Relaxed structures: R-3m LiPb(10-11) on P21/c LaVO4(001)

4 cells of LiPb(10-11) on 1 of LaVO4(001), with [01-1-1] along [100]; the film is strained by +3.1% and −4.8% in the plane and +1.0% along its normal. The learned potential PET-MAD placed the film on the substrate, for up to three pairs of terminations. DFT then relaxed up to 6 Å on each side of the interface, with the rest of the substrate held and the rest of the film rigid, and the same atoms of each slab alone.

The interface (12 La, 16 Li, 48 O, 16 Pb and 12 V atoms), relaxed in r2SCAN+rVV10:
104
Lattice="6.707 0 0 0 7.2579 0 0 0 48" pbc="T T F"
O 3.799 4.621 7.459
O 3.355 1.456 8.052
O 1.444 6.176 8.13
V 2.485 4.872 8.495
O 1.301 3.582 8.682
La 5.758 4.83 8.87
O 5.638 7.222 8.909
La 1.194 1.166 9.219
V 4.459 1.186 9.254
O 5.48 2.527 9.65
O 3.42 5.187 9.913
O 3.435 0.877 10.595
O 1.069 6.583 10.874
O 5.733 4.795 11.401
O 0.88 2.116 11.454
V 6.675 6.089 12.049
La 3.283 6.136 12.143
O 3.135 3.654 12.384
O 5.528 0.034 12.465
La 5.341 2.502 12.542
V 1.964 2.448 12.727
O 2.899 1.128 13.293
O 1.052 5.652 13.269
O 0.87 2.857 13.953
O 5.294 4.401 14.173
O 3.265 6.13 14.833
O 5.112 1.606 14.857
V 4.216 4.827 15.415
La 0.826 4.766 15.576
O 0.661 7.24 15.719
O 3.056 3.611 15.797
La 2.89 1.137 15.939
V 6.207 1.198 16.1
O 0.452 2.501 16.682
O 5.312 5.235 16.658
O 5.13 0.772 17.342
O 2.847 6.486 17.562
O 2.665 2.023 18.246
O 0.817 4.757 18.222
V 1.769 6.06 18.804
La 5.086 6.121 18.965
O 4.921 3.647 19.108
O 0.608 0.018 19.186
La 0.443 2.492 19.329
V 3.76 2.431 19.49
O 2.865 5.652 20.047
O 4.712 1.128 20.072
O 2.682 2.857 20.732
O 0.4 4.401 20.951
O 0.217 1.606 21.636
O 5.077 6.13 21.612
V 6.061 4.843 22.196
La 2.719 4.848 22.332
O 2.557 0.071 22.517
O 4.915 3.63 22.602
La 4.767 1.124 22.735
V 1.383 1.295 22.834
O 2.263 2.666 23.434
O 0.49 5.28 23.419
O 0.411 0.911 24.209
O 4.635 6.416 24.422
O 4.362 1.98 24.982
O 2.51 4.859 25.387
La 0.227 6.138 25.63
V 3.628 6.147 25.805
La 2.05 2.495 25.863
O 6.53 3.67 26.111
V 5.359 2.374 26.312
O 2.443 0.094 26.399
O 6.302 1.046 26.862
O 4.853 5.926 27.035
O 4.123 2.947 27.403
Li 5.409 4.389 27.984
Li 5.622 0.004 28.334
Li 2.479 7.213 28.366
Li 3.103 3.424 28.912
Pb 0.879 5.283 29.983
Pb 0.886 1.834 30.069
Pb 4.262 1.49 30.616
Pb 4.237 5.515 30.564
Li 6.025 3.532 32.044
Li 2.476 3.545 32.081
Li 2.354 7.092 32.148
Li 6.143 7.116 32.116
Pb 0.888 1.681 34.019
Pb 4.242 1.681 34.019
Pb 0.888 5.31 34.019
Pb 4.242 5.31 34.019
Li 2.57 3.491 35.797
Li 5.923 3.491 35.797
Li 2.57 7.12 35.797
Li 5.923 7.12 35.797
Pb 0.892 1.674 37.546
Pb 4.246 1.674 37.546
Pb 0.892 5.303 37.546
Pb 4.246 5.303 37.546
Li 2.569 3.491 39.161
Li 5.923 3.491 39.161
Li 2.569 7.12 39.161
Li 5.923 7.12 39.161
Pb 0.886 1.675 40.927
Pb 4.24 1.675 40.927
Pb 0.886 5.304 40.927
Pb 4.24 5.304 40.927

The strained slab of R-3m LiPb(10-11) alone (16 Li and 16 Pb atoms), relaxed in r2SCAN+rVV10:
32
Lattice="6.707 0 0 0 7.2579 0 0 0 25.6" pbc="T T F"
Li 2.495 3.586 6.586
Li 5.848 3.586 6.586
Li 2.495 7.215 6.586
Li 5.848 7.215 6.586
Pb 0.818 1.771 8.137
Pb 4.172 1.771 8.137
Pb 0.818 5.4 8.137
Pb 4.172 5.4 8.137
Li 2.496 3.584 9.988
Li 5.849 3.584 9.988
Li 2.496 7.213 9.988
Li 5.849 7.213 9.988
Pb 0.819 1.767 11.845
Pb 4.172 1.767 11.845
Pb 0.819 5.396 11.845
Pb 4.172 5.396 11.845
Li 2.5 3.577 13.623
Li 5.853 3.577 13.623
Li 2.5 7.206 13.623
Li 5.853 7.206 13.623
Pb 0.822 1.76 15.372
Pb 4.176 1.76 15.372
Pb 0.822 5.389 15.372
Pb 4.176 5.389 15.372
Li 2.499 3.576 16.987
Li 5.853 3.576 16.987
Li 2.499 7.205 16.987
Li 5.853 7.205 16.987
Pb 0.817 1.761 18.753
Pb 4.17 1.761 18.753
Pb 0.817 5.39 18.753
Pb 4.17 5.39 18.753

The interface (12 La, 16 Li, 48 O, 16 Pb and 12 V atoms), relaxed in r2SCAN+rVV10:
104
Lattice="6.707 0 0 0 7.2579 0 0 0 48" pbc="T T F"
O 3.799 4.621 6.957
O 3.355 1.456 7.55
O 1.444 6.176 7.628
V 2.485 4.872 7.993
O 1.301 3.582 8.18
La 5.758 4.83 8.368
O 5.638 7.222 8.408
La 1.194 1.166 8.717
V 4.459 1.186 8.752
O 5.48 2.527 9.149
O 3.42 5.187 9.411
O 3.435 0.877 10.093
O 1.069 6.583 10.372
O 5.733 4.795 10.899
O 0.88 2.116 10.952
V 6.675 6.089 11.548
La 3.283 6.136 11.641
O 3.135 3.654 11.882
O 5.528 0.034 11.963
La 5.341 2.502 12.04
V 1.964 2.448 12.225
O 2.899 1.128 12.791
O 1.052 5.652 12.767
O 0.87 2.857 13.451
O 5.294 4.401 13.671
O 3.265 6.13 14.331
O 5.112 1.606 14.355
V 4.216 4.827 14.913
La 0.826 4.766 15.074
O 0.661 7.24 15.217
O 3.056 3.611 15.295
La 2.89 1.137 15.438
V 6.207 1.198 15.598
O 0.452 2.501 16.18
O 5.312 5.235 16.156
O 5.13 0.772 16.84
O 2.847 6.486 17.06
O 2.665 2.023 17.744
O 0.817 4.757 17.721
V 1.769 6.06 18.302
La 5.086 6.121 18.463
O 4.921 3.647 18.606
O 0.608 0.018 18.684
La 0.443 2.492 18.827
V 3.76 2.431 18.988
O 2.865 5.652 19.546
O 4.712 1.128 19.57
O 2.682 2.857 20.23
O 0.4 4.401 20.45
O 0.217 1.606 21.134
O 5.077 6.13 21.11
V 6.035 4.825 21.688
La 2.665 4.783 21.863
O 2.467 0.003 21.969
O 4.876 3.609 22.051
La 4.705 1.102 22.223
V 1.298 1.2 22.368
O 0.436 5.208 22.933
O 2.188 2.53 23.001
O 0.207 0.698 23.558
O 4.526 6.31 23.803
O 4.458 1.957 24.46
O 2.498 4.723 24.852
La 0.12 6.084 25.211
V 3.535 6.065 25.174
O 2.365 0.044 25.481
O 6.605 3.64 25.473
La 2.133 2.424 25.562
V 5.461 2.367 25.784
O 6.491 1.089 26.24
O 4.665 5.859 26.4
O 4.193 2.738 26.878
Pb 1.152 3.489 29.045
Pb 4.56 6.648 29.047
Pb 1.196 6.691 29.022
Pb 4.535 3.395 29.228
Li 2.844 1.403 30.592
Li 6.234 1.396 30.612
Li 2.823 5.082 31.03
Li 6.277 5.096 31.047
Pb 1.2 3.159 32.555
Pb 4.538 6.945 32.597
Pb 1.194 7.013 32.605
Pb 4.55 3.192 32.688
Li 2.878 1.449 34.503
Li 6.231 1.449 34.503
Li 2.878 5.078 34.503
Li 6.231 5.078 34.503
Pb 1.205 3.258 36.281
Pb 4.559 3.258 36.281
Pb 1.205 6.887 36.281
Pb 4.559 6.887 36.281
Li 2.889 1.446 38.034
Li 6.242 1.446 38.034
Li 2.889 5.074 38.034
Li 6.242 5.074 38.034
Pb 1.208 3.258 39.795
Pb 4.562 3.258 39.795
Pb 1.208 6.887 39.795
Pb 4.562 6.887 39.795
Li 2.885 1.443 41.297
Li 6.239 1.443 41.297
Li 2.885 5.072 41.297
Li 6.239 5.072 41.297

The strained slab of R-3m LiPb(10-11) alone (16 Li and 16 Pb atoms), relaxed in r2SCAN+rVV10:
32
Lattice="6.707 0 0 0 7.2579 0 0 0 25.6" pbc="T T F"
Pb 1.205 3.392 6.673
Pb 4.559 3.391 6.674
Pb 1.205 6.613 6.673
Pb 4.559 6.612 6.672
Li 2.881 1.373 8.134
Li 6.236 1.373 8.134
Li 2.883 5.002 8.598
Li 6.235 5.002 8.599
Pb 1.206 3.097 10.106
Pb 4.56 3.096 10.106
Pb 1.206 6.908 10.106
Pb 4.56 6.91 10.106
Li 2.884 1.375 11.969
Li 6.238 1.375 11.969
Li 2.884 5.004 11.969
Li 6.238 5.004 11.969
Pb 1.212 3.184 13.747
Pb 4.565 3.184 13.747
Pb 1.212 6.813 13.747
Pb 4.565 6.813 13.747
Li 2.895 1.372 15.5
Li 6.249 1.372 15.5
Li 2.895 5.001 15.5
Li 6.249 5.001 15.5
Pb 1.214 3.184 17.26
Pb 4.568 3.184 17.26
Pb 1.214 6.813 17.26
Pb 4.568 6.813 17.26
Li 2.892 1.369 18.763
Li 6.245 1.369 18.763
Li 2.892 4.998 18.763
Li 6.245 4.998 18.763
